Relaxed structures from a DFT study of pyridine adsorbed on Si(100)-(2×1), with one OH and one H on each dimer, and every OH on the same side of the row

They can include metastable forms and reference structures, such as a clean host or a free molecule. Learned potentials proposed many of the starting structures, and made any amorphous part.

A slab (C5H29NO4Si56), relaxed in r2SCAN+rVV10 with the first 32 atoms held:
95
Lattice="10.8715 0 0 0 10.8715 0 0 0 32" pbc="T T F"
H 0.806 0.806 5.006
H 6.239 0.804 5
H 1.912 1.912 5.006
H 7.35 1.914 5
H 3.524 3.524 5.006
H 8.957 3.522 5
H 4.63 4.63 5.006
H 10.068 4.632 5
H 0.804 6.239 5
H 6.242 6.242 5.006
H 7.348 7.348 5.006
H 1.914 7.35 5
H 3.522 8.957 5
H 8.959 8.959 5.006
H 4.632 10.068 5
H 10.066 10.066 5.006
Si 0 0 5.928
Si 5.436 0 5.928
Si 2.718 2.718 5.928
Si 8.154 2.718 5.928
Si 0 5.436 5.928
Si 5.436 5.436 5.928
Si 2.718 8.154 5.928
Si 8.154 8.154 5.928
Si 4.077 1.359 7.287
Si 9.513 1.359 7.287
Si 1.359 4.077 7.287
Si 6.795 4.077 7.287
Si 4.077 6.795 7.287
Si 9.513 6.795 7.287
Si 1.359 9.513 7.287
Si 6.795 9.513 7.287
Si 8.134 0.024 8.644
Si 5.464 2.703 8.643
Si 10.847 2.74 8.642
Si 8.166 5.412 8.646
Si 2.697 5.461 8.643
Si 0.028 8.138 8.645
Si 5.412 8.173 8.644
Si 2.736 10.84 8.643
Si 1.351 1.348 9.914
Si 4.089 4.092 9.92
Si 6.777 6.785 9.932
Si 9.521 9.523 9.925
Si 6.804 1.367 10.077
Si 9.507 4.076 10.076
Si 1.365 6.801 10.081
Si 4.07 9.499 10.081
Si 2.746 2.692 11.195
Si 8.178 8.128 11.215
Si 10.87 0.009 11.27
Si 5.417 5.446 11.289
Si 5.442 10.866 11.449
Si 8.159 2.721 11.493
Si 0.005 5.432 11.458
Si 2.727 8.138 11.506
Si 1.455 3.987 12.64
Si 4.026 1.419 12.7
Si 6.726 4.147 12.744
Si 9.451 6.852 12.724
Si 6.871 9.423 12.659
Si 1.296 9.58 12.736
Si 9.58 1.305 12.779
Si 4.12 6.711 12.826
Si 2.231 0.513 13.916
Si 0.545 2.249 13.937
Si 4.936 3.199 13.938
Si 7.653 5.947 13.949
Si 10.359 8.662 13.926
Si 8.622 10.342 13.923
Si 3.177 4.855 13.996
Si 5.957 7.682 13.956
H 2.626 0.175 15.316
H 5.301 2.798 15.331
H 10.68 8.315 15.341
H 8.034 5.591 15.351
O 0.212 2.771 15.484
O 2.616 4.974 15.534
O 5.576 8.227 15.488
O 8.018 10.628 15.461
H 0.851 3.436 15.781
H 6.168 8.92 15.805
H 8.537 0.344 16.016
H 2.431 5.862 15.988
H 3.365 8.496 16.357
N 1.898 7.134 16.843
C 2.436 8.355 16.901
H 0.351 5.899 17.403
C 0.757 6.902 17.495
C 1.852 9.387 17.623
H 2.318 10.364 17.641
C 0.108 7.873 18.242
C 0.67 9.141 18.306
H 10.053 7.638 18.75
H 0.192 9.928 18.878

A slab (C5H29NO4Si56), relaxed in r2SCAN+rVV10 with the first 32 atoms held:
95
Lattice="10.8715 0 0 0 10.8715 0 0 0 32" pbc="T T F"
H 0.806 0.806 5.006
H 6.239 0.804 5
H 1.912 1.912 5.006
H 7.35 1.914 5
H 3.524 3.524 5.006
H 8.957 3.522 5
H 4.63 4.63 5.006
H 10.068 4.632 5
H 0.804 6.239 5
H 6.242 6.242 5.006
H 7.348 7.348 5.006
H 1.914 7.35 5
H 3.522 8.957 5
H 8.959 8.959 5.006
H 4.632 10.068 5
H 10.066 10.066 5.006
Si 0 0 5.928
Si 5.436 0 5.928
Si 2.718 2.718 5.928
Si 8.154 2.718 5.928
Si 0 5.436 5.928
Si 5.436 5.436 5.928
Si 2.718 8.154 5.928
Si 8.154 8.154 5.928
Si 4.077 1.359 7.287
Si 9.513 1.359 7.287
Si 1.359 4.077 7.287
Si 6.795 4.077 7.287
Si 4.077 6.795 7.287
Si 9.513 6.795 7.287
Si 1.359 9.513 7.287
Si 6.795 9.513 7.287
Si 8.134 0.024 8.644
Si 5.464 2.703 8.643
Si 10.847 2.74 8.642
Si 8.166 5.413 8.646
Si 2.696 5.461 8.644
Si 0.027 8.138 8.645
Si 5.412 8.174 8.644
Si 2.737 10.84 8.642
Si 1.351 1.348 9.914
Si 4.088 4.09 9.92
Si 6.776 6.785 9.931
Si 9.52 9.522 9.926
Si 6.803 1.367 10.078
Si 9.507 4.076 10.076
Si 1.364 6.801 10.081
Si 4.07 9.499 10.081
Si 2.745 2.692 11.196
Si 8.174 8.129 11.217
Si -0.001 0.008 11.269
Si 5.418 5.444 11.287
Si 5.441 10.865 11.45
Si 8.159 2.722 11.492
Si 0.003 5.432 11.459
Si 2.726 8.137 11.505
Si 1.454 3.987 12.642
Si 4.024 1.418 12.7
Si 6.727 4.148 12.743
Si 9.448 6.851 12.723
Si 6.868 9.423 12.665
Si 1.296 9.578 12.736
Si 9.581 1.305 12.777
Si 4.119 6.709 12.821
Si 2.231 0.511 13.918
Si 0.544 2.247 13.937
Si 4.938 3.196 13.937
Si 10.355 8.662 13.922
Si 8.622 10.345 13.924
Si 3.18 4.853 13.995
Si 7.65 5.949 13.951
Si 5.948 7.68 13.959
H 2.627 0.175 15.319
H 5.301 2.798 15.331
H 10.671 8.31 15.336
H 8.033 5.59 15.352
O 0.21 2.766 15.486
O 2.631 4.976 15.537
O 5.546 8.217 15.487
O 8.03 10.64 15.463
H 0.854 3.424 15.787
H 6.134 8.906 15.82
H 8.542 0.38 16.001
H 2.443 5.867 15.981
H 3.24 8.585 16.391
N 1.855 7.126 16.828
C 2.306 8.38 16.906
H 0.376 5.789 17.332
C 0.71 6.816 17.441
C 1.628 9.369 17.606
H 2.023 10.376 17.637
C 10.842 7.737 18.165
C 0.443 9.04 18.249
H 9.916 7.439 18.639
H 10.764 9.791 18.802

A slab (C5H29NO4Si56), relaxed in r2SCAN+rVV10 with the first 32 atoms held:
95
Lattice="10.8715 0 0 0 10.8715 0 0 0 32" pbc="T T F"
H 0.806 0.806 5.006
H 6.239 0.804 5
H 1.912 1.912 5.006
H 7.35 1.914 5
H 3.524 3.524 5.006
H 8.957 3.522 5
H 4.63 4.63 5.006
H 10.068 4.632 5
H 0.804 6.239 5
H 6.242 6.242 5.006
H 7.348 7.348 5.006
H 1.914 7.35 5
H 3.522 8.957 5
H 8.959 8.959 5.006
H 4.632 10.068 5
H 10.066 10.066 5.006
Si 0 0 5.928
Si 5.436 0 5.928
Si 2.718 2.718 5.928
Si 8.154 2.718 5.928
Si 0 5.436 5.928
Si 5.436 5.436 5.928
Si 2.718 8.154 5.928
Si 8.154 8.154 5.928
Si 4.077 1.359 7.287
Si 9.513 1.359 7.287
Si 1.359 4.077 7.287
Si 6.795 4.077 7.287
Si 4.077 6.795 7.287
Si 9.513 6.795 7.287
Si 1.359 9.513 7.287
Si 6.795 9.513 7.287
Si 8.132 0.025 8.643
Si 5.462 2.705 8.643
Si 10.846 2.74 8.644
Si 8.165 5.412 8.645
Si 2.697 5.461 8.644
Si 0.029 8.137 8.643
Si 5.411 8.175 8.646
Si 2.736 10.841 8.642
Si 1.351 1.346 9.915
Si 4.088 4.092 9.925
Si 6.777 6.784 9.93
Si 9.523 9.522 9.919
Si 6.799 1.368 10.077
Si 9.503 4.075 10.076
Si 1.367 6.803 10.081
Si 4.069 9.505 10.083
Si 2.748 2.685 11.199
Si 8.183 8.125 11.207
Si 10.865 0.008 11.268
Si 5.415 5.45 11.293
Si 5.437 0.001 11.454
Si 8.152 2.721 11.494
Si 0.003 5.433 11.452
Si 2.728 8.143 11.507
Si 1.446 3.982 12.63
Si 6.877 9.422 12.643
Si 4.021 1.422 12.72
Si 6.718 4.146 12.747
Si 9.451 6.848 12.721
Si 1.292 9.582 12.736
Si 9.576 1.303 12.776
Si 4.124 6.725 12.829
Si 2.215 0.516 13.927
Si 0.53 2.257 13.939
Si 4.917 3.221 13.949
Si 7.654 5.944 13.944
Si 10.358 8.655 13.928
Si 8.619 10.339 13.92
Si 3.144 4.88 13.98
Si 5.974 7.69 13.954
H 2.587 0.162 15.332
H 5.284 2.827 15.346
H 8.033 5.591 15.347
H 10.695 8.292 15.342
O 7.994 10.622 15.45
O 0.17 2.783 15.474
O 2.46 5.073 15.462
O 5.659 8.256 15.486
H 0.734 3.517 15.76
H 6.228 8.989 15.753
H 8.513 0.32 16.024
H 2.812 5.781 16.099
H 2.055 8.329 16.244
C 2.845 8.191 16.976
N 3.335 6.956 17.088
H 2.879 10.237 17.611
C 3.308 9.252 17.738
H 4.703 5.722 18
C 4.324 6.737 17.956
C 4.332 9.019 18.646
C 4.853 7.737 18.756
H 4.721 9.826 19.254
H 5.659 7.514 19.442

A slab (C5H29NO4Si56), relaxed in r2SCAN+rVV10 with the first 32 atoms held:
95
Lattice="10.8715 0 0 0 10.8715 0 0 0 32" pbc="T T F"
H 0.806 0.806 5.006
H 6.239 0.804 5
H 1.912 1.912 5.006
H 7.35 1.914 5
H 3.524 3.524 5.006
H 8.957 3.522 5
H 4.63 4.63 5.006
H 10.068 4.632 5
H 0.804 6.239 5
H 6.242 6.242 5.006
H 7.348 7.348 5.006
H 1.914 7.35 5
H 3.522 8.957 5
H 8.959 8.959 5.006
H 4.632 10.068 5
H 10.066 10.066 5.006
Si 0 0 5.928
Si 5.436 0 5.928
Si 2.718 2.718 5.928
Si 8.154 2.718 5.928
Si 0 5.436 5.928
Si 5.436 5.436 5.928
Si 2.718 8.154 5.928
Si 8.154 8.154 5.928
Si 4.077 1.359 7.287
Si 9.513 1.359 7.287
Si 1.359 4.077 7.287
Si 6.795 4.077 7.287
Si 4.077 6.795 7.287
Si 9.513 6.795 7.287
Si 1.359 9.513 7.287
Si 6.795 9.513 7.287
Si 8.133 0.025 8.643
Si 5.463 2.705 8.643
Si 10.847 2.739 8.644
Si 8.166 5.411 8.645
Si 2.698 5.46 8.645
Si 0.031 8.136 8.642
Si 5.413 8.174 8.646
Si 2.737 10.84 8.642
Si 1.352 1.346 9.915
Si 4.089 4.091 9.926
Si 6.778 6.783 9.93
Si 9.526 9.522 9.918
Si 6.801 1.368 10.077
Si 9.504 4.074 10.077
Si 1.369 6.803 10.081
Si 4.071 9.504 10.082
Si 2.75 2.683 11.201
Si 8.188 8.124 11.205
Si 10.868 0.007 11.268
Si 5.417 5.449 11.293
Si 5.439 0.001 11.454
Si 8.154 2.719 11.494
Si 0.006 5.432 11.452
Si 2.73 8.143 11.506
Si 1.448 3.98 12.631
Si 6.883 9.422 12.638
Si 4.023 1.42 12.723
Si 6.721 4.144 12.747
Si 9.456 6.848 12.721
Si 1.294 9.582 12.735
Si 9.579 1.302 12.777
Si 4.127 6.725 12.829
Si 2.218 0.513 13.932
Si 0.533 2.255 13.942
Si 4.919 3.221 13.95
Si 7.658 5.942 13.942
Si 5.982 7.69 13.948
Si 10.364 8.652 13.93
Si 8.624 10.335 13.92
Si 3.145 4.88 13.98
H 2.589 0.153 15.337
H 5.286 2.829 15.347
H 8.034 5.591 15.346
H 10.708 8.29 15.342
O 7.993 10.616 15.449
O 0.172 2.784 15.475
O 2.459 5.074 15.461
O 5.678 8.262 15.48
H 6.249 8.996 15.739
H 0.736 3.518 15.761
H 8.515 0.309 16.026
H 2.835 5.758 16.11
H 2.174 8.342 16.366
N 3.429 6.89 17.113
C 2.991 8.149 17.054
H 3.159 10.176 17.73
C 3.543 9.168 17.816
H 4.781 5.571 17.923
C 4.448 6.604 17.923
C 5.064 7.558 18.718
C 4.599 8.865 18.664
H 5.057 9.638 19.269
H 5.892 7.279 19.356
